Relaxed structures: Pt(111) on KTaO3(110) (cubic perovskite structure)

The metal film is strained to fit the substrate, and the learned potential PET-MAD placed it. DFT then relaxed the substrate's upper half and the film's two nearest planes, with the rest of the film rigid.

The substrate's slab alone (15 K, 45 O and 15 Ta atoms), relaxed in r2SCAN+rVV10:
75
Lattice="-5.6299 0 0 0 -19.9048 0 0 0 28.0119" pbc="T T F"
O -1.664 -17.914 5.5
O -1.664 -13.933 5.5
O -1.664 -9.952 5.5
O -1.664 -5.971 5.5
O -1.664 -1.99 5.5
K -0.127 -15.924 6.348
K -0.127 -11.943 6.348
K -0.127 -7.962 6.348
K -0.127 -3.981 6.348
K -0.127 0 6.348
O -3.111 -15.923 6.815
O -3.111 -11.943 6.815
O -3.111 -7.962 6.815
O -3.111 -3.981 6.815
O -3.111 0 6.815
Ta -2.76 -17.915 6.911
Ta -2.76 -13.934 6.911
Ta -2.76 -9.953 6.911
Ta -2.76 -5.972 6.911
Ta -2.76 -1.991 6.911
O -4.484 -17.914 8.116
O -4.484 -13.933 8.116
O -4.484 -9.952 8.116
O -4.484 -5.971 8.116
O -4.484 -1.99 8.116
O -1.571 -17.914 8.311
O -1.571 -13.933 8.311
O -1.571 -9.952 8.311
O -1.571 -5.971 8.311
O -1.571 -1.99 8.311
Ta 0 -17.914 9.638
K -2.815 -15.924 9.638
O 0 -15.924 9.638
Ta 0 -13.933 9.638
K -2.815 -11.943 9.638
O 0 -11.943 9.638
Ta 0 -9.952 9.638
K -2.815 -7.962 9.638
O 0 -7.962 9.638
Ta 0 -5.971 9.638
K -2.815 -3.981 9.638
O 0 -3.981 9.638
Ta 0 -1.99 9.638
K -2.815 0 9.638
O 0 0 9.638
O -1.574 -17.914 10.961
O -1.574 -13.933 10.961
O -1.574 -9.952 10.961
O -1.574 -5.971 10.961
O -1.574 -1.99 10.961
O -4.489 -17.914 11.164
O -4.489 -13.933 11.164
O -4.489 -9.952 11.164
O -4.489 -5.971 11.164
O -4.489 -1.99 11.164
Ta -2.761 -17.914 12.362
Ta -2.761 -13.933 12.362
Ta -2.761 -9.952 12.362
Ta -2.761 -5.971 12.362
Ta -2.761 -1.99 12.362
O -3.111 -15.924 12.457
O -3.111 -11.943 12.457
O -3.111 -7.962 12.457
O -3.111 -3.981 12.457
O -3.111 0 12.457
K -0.128 -15.923 12.93
K -0.128 -11.942 12.93
K -0.128 -7.961 12.93
K -0.128 -3.981 12.93
K -0.128 0.001 12.93
O -1.669 -17.914 13.775
O -1.669 -13.933 13.775
O -1.669 -9.952 13.775
O -1.669 -5.971 13.775
O -1.669 -1.99 13.775

The strained film alone (64 Pt atoms), relaxed in r2SCAN+rVV10:
64
Lattice="-5.6299 0 0 0 -19.9048 0 0 0 28.0119" pbc="T T F"
Pt -3.59 -18.606 16.171
Pt -0.775 -18.606 16.171
Pt -4.997 -16.118 16.171
Pt -2.182 -16.118 16.171
Pt -3.59 -13.629 16.171
Pt -0.775 -13.629 16.171
Pt -4.997 -11.141 16.171
Pt -2.182 -11.141 16.171
Pt -3.59 -8.653 16.171
Pt -0.775 -8.653 16.171
Pt -4.997 -6.165 16.171
Pt -2.182 -6.165 16.171
Pt -3.59 -3.677 16.171
Pt -0.775 -3.677 16.171
Pt -4.997 -1.189 16.171
Pt -2.182 -1.189 16.171
Pt -4.995 -19.456 18.379
Pt -2.18 -19.456 18.379
Pt -3.588 -16.968 18.379
Pt -0.773 -16.968 18.379
Pt -4.995 -14.48 18.379
Pt -2.18 -14.48 18.379
Pt -3.588 -11.992 18.379
Pt -0.773 -11.992 18.379
Pt -4.995 -9.504 18.379
Pt -2.18 -9.504 18.379
Pt -3.588 -7.016 18.379
Pt -0.773 -7.016 18.379
Pt -4.995 -4.528 18.379
Pt -2.18 -4.528 18.379
Pt -3.588 -2.04 18.379
Pt -0.773 -2.04 18.379
Pt -4.994 -17.811 20.539
Pt -2.179 -17.811 20.539
Pt -3.586 -15.322 20.539
Pt -0.771 -15.322 20.539
Pt -4.994 -12.834 20.539
Pt -2.179 -12.834 20.539
Pt -3.586 -10.346 20.539
Pt -0.771 -10.346 20.539
Pt -4.994 -7.858 20.539
Pt -2.179 -7.858 20.539
Pt -3.586 -5.37 20.539
Pt -0.771 -5.37 20.539
Pt -4.994 -2.882 20.539
Pt -2.179 -2.882 20.539
Pt -3.586 -0.394 20.539
Pt -0.771 -0.394 20.539
Pt -3.586 -18.64 22.805
Pt -0.771 -18.64 22.805
Pt -4.994 -16.152 22.805
Pt -2.179 -16.152 22.805
Pt -3.586 -13.664 22.805
Pt -0.771 -13.664 22.805
Pt -4.994 -11.176 22.805
Pt -2.179 -11.176 22.805
Pt -3.586 -8.688 22.805
Pt -0.771 -8.688 22.805
Pt -4.994 -6.199 22.805
Pt -2.179 -6.199 22.805
Pt -3.586 -3.711 22.805
Pt -0.771 -3.711 22.805
Pt -4.994 -1.223 22.805
Pt -2.179 -1.223 22.805
